Relaxed structures from a DFT study of one Ca atom on free-standing pristine monolayer InSe

They can include metastable forms and reference structures, such as a clean host or a free molecule. Learned potentials proposed many of the starting structures, and made any amorphous part.

A slab (1 Ca, 32 In and 32 Se atoms), relaxed in r2SCAN+rVV10:
65
Lattice="16.0297 0 0 -8.0149 13.8821 0 0 0 19" pbc="T T F"
Se 6.034 1.145 6.139
Se 9.993 1.146 6.143
Se 2.024 1.167 6.074
Se 14.005 1.168 6.072
Se -0.001 4.674 6.097
Se 4.011 4.653 6.135
Se 12.016 4.652 6.14
Se -2 8.101 6.149
Se 1.997 8.1 6.143
Se 5.99 8.081 6.133
Se 10.038 8.081 6.134
Se -3.966 11.543 6.104
Se 3.965 11.544 6.102
Se 8.015 11.547 6.07
Se -0.001 11.562 6.147
Se 8.012 4.626 6.166
In -0.001 2.333 7.273
In -5.994 12.716 7.278
In 5.995 12.716 7.276
In 4.021 2.323 7.356
In 8.011 2.314 7.436
In 12.009 2.32 7.358
In -2.004 5.791 7.41
In 2.002 5.793 7.407
In 6.01 5.785 7.432
In 10.013 5.785 7.433
In -4.003 9.248 7.412
In 3.997 9.249 7.409
In 8.013 9.241 7.35
In 0 9.254 7.424
In -1.995 12.719 7.416
In 1.994 12.718 7.416
In -0.002 2.405 10.07
In -5.936 12.683 10.076
In 5.931 12.681 10.074
In 8.013 2.314 10.236
In 4.125 2.383 10.162
In 11.903 2.384 10.165
In -2.013 5.797 10.209
In 2.006 5.796 10.205
In 6.005 5.786 10.232
In 10.018 5.785 10.233
In 8.014 9.117 10.156
In -4 9.246 10.211
In 3.999 9.246 10.207
In 0 9.256 10.218
In -1.995 12.725 10.214
In 1.99 12.724 10.214
Se 2 1.16 11.405
Se 14.027 1.157 11.406
Se 8.012 11.567 11.404
Se 6.006 1.151 11.513
Se 10.018 1.15 11.513
Se -0.002 4.617 11.484
Se 3.997 4.633 11.51
Se 8.011 4.63 11.506
Se 12.027 4.633 11.514
Se -2.007 8.099 11.501
Se 2.004 8.098 11.498
Se 6.003 8.105 11.507
Se 10.022 8.105 11.509
Se -4.022 11.576 11.49
Se -0.003 11.571 11.502
Se 4.017 11.575 11.488
Ca -8.014 13.88 12.93

A slab (1 Ca, 32 In and 32 Se atoms), relaxed in r2SCAN+rVV10:
65
Lattice="16.0297 0 0 -8.0149 13.8821 0 0 0 19" pbc="T T F"
Se 2.079 1.113 5.972
Se 13.947 1.114 5.972
Se -0.002 4.718 5.972
Se 6.035 1.148 6.09
Se 9.991 1.149 6.09
Se 4.027 4.64 6.069
Se 8.013 4.629 6.118
Se 11.998 4.641 6.067
Se -2.01 8.126 6.092
Se 2.006 8.126 6.093
Se 6.01 8.099 6.119
Se 10.016 8.099 6.119
Se 8.013 11.545 6.069
Se -3.989 11.552 6.092
Se -0.002 11.569 6.091
Se 3.985 11.551 6.091
In -0.002 2.315 6.99
In 4.02 2.317 7.306
In 12.007 2.319 7.306
In -2.016 5.794 7.305
In 2.011 5.795 7.306
In -6.01 12.714 7.307
In 6.006 12.713 7.306
In 8.013 2.316 7.386
In 6.013 5.787 7.387
In 10.014 5.787 7.386
In -4.011 9.255 7.388
In -0.002 9.266 7.368
In 4.007 9.255 7.388
In 8.013 9.252 7.387
In -1.997 12.722 7.366
In 1.994 12.722 7.366
In 0 2.312 9.775
In 4.075 2.364 10.114
In 11.952 2.365 10.113
In -2.084 5.819 10.113
In 2.081 5.819 10.113
In -6.023 12.64 10.115
In 6.019 12.638 10.114
In 8.013 2.316 10.183
In 6.033 5.797 10.187
In 9.994 5.797 10.187
In 8.014 9.228 10.188
In -4.01 9.254 10.184
In -0.001 9.259 10.16
In 4.007 9.254 10.184
In -2.001 12.722 10.158
In 1.998 12.722 10.158
Se 1.946 1.19 11.328
Se 14.082 1.189 11.324
Se -0.002 4.561 11.324
Se 5.992 1.155 11.446
Se 10.034 1.155 11.446
Se -1.995 8.083 11.448
Se 1.993 8.083 11.449
Se -4.017 11.584 11.447
Se -0.002 11.568 11.448
Se 4.013 11.583 11.448
Se 4.007 4.628 11.455
Se 8.013 4.621 11.474
Se 12.019 4.628 11.456
Se 6.005 8.101 11.473
Se 10.022 8.1 11.474
Se 8.013 11.566 11.457
Ca -0.003 2.314 13.028

A slab (1 Ca, 32 In and 32 Se atoms), relaxed in r2SCAN+rVV10:
65
Lattice="16.0297 0 0 -8.0149 13.8821 0 0 0 19" pbc="T T F"
Se 1.953 1.185 6.073
Se 5.996 1.185 6.071
Se 10.011 1.163 6.127
Se 13.969 1.163 6.127
Se -0.036 4.673 6.128
Se 3.974 4.691 6.099
Se 7.986 4.673 6.126
Se -2.014 8.1 6.128
Se 1.976 8.119 6.141
Se 5.973 8.119 6.139
Se 9.965 8.1 6.127
Se -4.041 11.564 6.073
Se 0.007 11.563 6.103
Se 3.975 11.58 6.141
Se 7.943 11.564 6.102
Se 11.99 4.645 6.155
In -0.047 2.34 7.345
In 7.996 2.34 7.344
In 3.975 2.35 7.279
In -4.04 9.256 7.347
In -6.059 12.734 7.282
In -2.022 12.735 7.281
In 11.99 2.332 7.421
In -2.037 5.802 7.421
In 1.971 5.811 7.406
In 5.979 5.812 7.406
In 9.986 5.802 7.421
In -0.025 9.268 7.407
In 3.976 9.272 7.419
In 7.974 9.267 7.407
In 1.979 12.739 7.407
In 5.971 12.739 7.406
In 3.976 2.422 10.076
In -6.12 12.697 10.081
In -1.959 12.698 10.08
In 11.989 2.333 10.22
In -0.152 2.4 10.15
In 8.104 2.402 10.15
In -2.038 5.802 10.219
In 1.967 5.816 10.203
In 5.984 5.817 10.205
In 9.987 5.802 10.22
In -4.04 9.139 10.153
In -0.022 9.262 10.204
In 3.976 9.272 10.214
In 7.972 9.262 10.205
In 1.986 12.741 10.204
In 5.965 12.74 10.204
Se 1.968 1.178 11.409
Se 5.984 1.178 11.409
Se -4.039 11.586 11.417
Se 9.988 1.168 11.5
Se 13.992 1.169 11.497
Se -0.029 4.65 11.497
Se 3.975 4.634 11.484
Se 11.99 4.645 11.497
Se 7.979 4.65 11.501
Se -2.029 8.117 11.498
Se 1.97 8.115 11.497
Se 5.98 8.116 11.499
Se 9.98 8.117 11.499
Se -0.04 11.59 11.485
Se 3.975 11.588 11.497
Se 7.99 11.591 11.485
Ca 3.976 0.025 12.929

A slab (1 Ca, 32 In and 32 Se atoms), relaxed in r2SCAN+rVV10:
65
Lattice="16.0297 0 0 -8.0149 13.8821 0 0 0 19" pbc="T T F"
Se -0.001 4.901 6.599
Se -3.775 11.435 6.601
Se 3.769 11.433 6.6
Se 6.01 1.137 6.808
Se 10.016 1.137 6.807
Se 3.988 4.639 6.807
Se 12.037 4.639 6.808
Se -1.998 8.104 6.825
Se 1.994 8.103 6.827
Se 5.992 8.109 6.809
Se 10.034 8.108 6.808
Se -0.001 11.56 6.827
Se 8.012 4.627 6.866
Se 1.928 1.115 7.197
Se 14.099 1.115 7.196
Se 8.014 11.658 7.2
In 8.013 2.291 8.102
In 4.078 2.358 8.121
In 11.948 2.356 8.119
In -0.002 2.784 8.056
In -2.001 5.811 8.09
In 1.997 5.81 8.092
In 5.989 5.798 8.102
In 10.036 5.797 8.102
In -3.985 9.247 8.091
In 3.981 9.247 8.093
In 8.013 9.175 8.123
In -0.002 9.256 8.111
In -5.604 12.493 8.063
In 5.601 12.492 8.058
In -1.986 12.709 8.092
In 1.982 12.71 8.093
Ca 16.027 0 9.497
In 8.014 2.291 10.902
In 4.078 2.355 10.882
In 11.95 2.354 10.88
In -0.002 2.782 10.942
In -2.002 5.811 10.907
In 1.997 5.81 10.909
In 5.988 5.796 10.901
In 10.037 5.796 10.901
In -3.984 9.246 10.908
In 3.981 9.246 10.91
In 8.015 9.17 10.884
In -0.001 9.254 10.896
In -5.608 12.492 10.948
In 5.605 12.489 10.944
In -1.984 12.707 10.909
In 1.981 12.709 10.91
Se 1.927 1.114 11.805
Se 14.1 1.112 11.803
Se 8.013 11.654 11.807
Se 8.013 4.629 12.138
Se 6.01 1.135 12.194
Se 10.018 1.137 12.195
Se 3.987 4.638 12.195
Se 12.039 4.638 12.193
Se -1.998 8.102 12.177
Se 1.995 8.102 12.178
Se 5.991 8.109 12.195
Se 10.037 8.108 12.196
Se -0.001 11.559 12.178
Se -0.004 4.899 12.398
Se -3.773 11.431 12.401
Se 3.77 11.433 12.401

A slab (1 Ca, 32 In and 32 Se atoms), relaxed in r2SCAN+rVV10:
65
Lattice="16.0297 0 0 -8.0149 13.8821 0 0 0 19" pbc="T T F"
Se 1.972 1.264 5.644
Se -3.966 11.545 5.651
Se 7.909 11.545 5.651
Se 5.97 1.171 5.929
Se 9.986 1.183 5.882
Se 14.003 1.171 5.928
Se -0.038 4.645 5.912
Se 3.982 4.645 5.912
Se 7.99 4.642 5.884
Se 11.982 4.642 5.883
Se -2.038 8.111 5.909
Se 1.972 8.117 5.862
Se 5.981 8.111 5.91
Se 9.986 8.126 5.928
Se -0.028 11.591 5.908
Se 3.971 11.591 5.91
In -6.043 12.751 6.947
In 0.055 2.288 7.115
In 3.889 2.288 7.115
In -4.033 9.368 7.114
In 7.977 9.369 7.114
In -2.114 12.692 7.113
In 6.058 12.692 7.113
In 7.986 2.333 7.169
In 11.987 2.334 7.167
In -2.05 5.795 7.165
In 1.972 5.816 7.155
In 5.993 5.796 7.167
In 9.986 5.799 7.169
In -0.021 9.267 7.156
In 3.964 9.266 7.156
In 1.971 12.759 7.166
In -0.001 2.32 9.931
In 3.943 2.319 9.932
In -2.051 5.793 9.94
In 1.971 5.819 9.938
In 5.994 5.793 9.941
In -4.032 9.301 9.931
In -0.02 9.265 9.94
In 3.961 9.265 9.94
In 7.974 9.301 9.93
In -2.057 12.723 9.929
In 6.001 12.724 9.929
In 1.971 12.762 9.941
In 7.998 2.341 9.954
In 11.973 2.341 9.952
In 9.985 5.784 9.954
Ca -6.045 12.743 9.972
Se 5.97 1.17 11.184
Se 9.986 1.177 11.248
Se 14.002 1.171 11.184
Se -0.038 4.641 11.194
Se 3.979 4.641 11.194
Se 7.985 4.644 11.248
Se 11.988 4.644 11.246
Se -2.041 8.112 11.197
Se 1.971 8.116 11.246
Se 5.983 8.112 11.197
Se 9.986 8.127 11.186
Se -0.032 11.593 11.196
Se 3.975 11.594 11.195
Se 1.971 1.289 11.396
Se -3.939 11.528 11.389
Se 7.88 11.527 11.39
In -6.045 12.739 13.356

A slab (32 In and 32 Se atoms), relaxed in r2SCAN+rVV10:
64
Lattice="16.0297 0 0 -8.0149 13.8821 0 0 0 19" pbc="T T F"
Se 5.997 1.187 6.092
Se 13.977 1.187 6.092
Se -0.023 4.651 6.134
Se 3.966 4.651 6.135
Se -2.025 8.117 6.131
Se 5.969 8.118 6.132
Se 9.986 8.091 6.091
Se -0.032 11.577 6.13
Se 3.975 11.577 6.132
Se 9.986 1.166 6.232
Se 7.974 4.647 6.234
Se 11.998 4.647 6.232
Se 1.972 8.116 6.231
Se 1.972 0.937 6.697
Se -4.246 11.704 6.69
Se 8.19 11.705 6.689
In -0.108 2.36 7.444
In 4.051 2.36 7.444
In -4.053 9.192 7.436
In 7.997 9.193 7.436
In -0.061 9.29 7.446
In 4.004 9.29 7.447
In -1.975 12.795 7.437
In 5.919 12.795 7.437
In 7.951 2.311 7.468
In 12.022 2.312 7.467
In -2.002 5.82 7.453
In 1.972 5.771 7.451
In 5.945 5.821 7.455
In 9.986 5.835 7.466
In 1.971 12.703 7.451
In -6.043 12.741 8.56
In -0.155 2.381 10.208
In 4.097 2.38 10.209
In 1.971 5.772 10.241
In -4.062 9.144 10.2
In 8.004 9.145 10.2
In -0.062 9.291 10.237
In 4.003 9.29 10.237
In -1.935 12.828 10.202
In 5.879 12.83 10.202
In 7.961 2.318 10.262
In 12.011 2.318 10.26
In -2.003 5.822 10.259
In 5.946 5.821 10.26
In 9.985 5.824 10.259
In 1.971 12.705 10.257
Se -4.298 11.736 10.745
Se 8.239 11.735 10.746
Se 1.971 0.883 10.754
Se 9.986 1.159 11.504
Se 7.97 4.652 11.506
Se 12.003 4.652 11.503
Se 1.971 8.12 11.464
Se 5.981 1.176 11.615
Se 13.991 1.177 11.615
Se -0.017 4.64 11.569
Se 3.959 4.64 11.568
Se -2.037 8.136 11.563
Se 5.979 8.136 11.563
Se 9.986 8.112 11.609
Se -0.049 11.579 11.564
Se 3.992 11.579 11.562
In -6.045 12.742 12.909
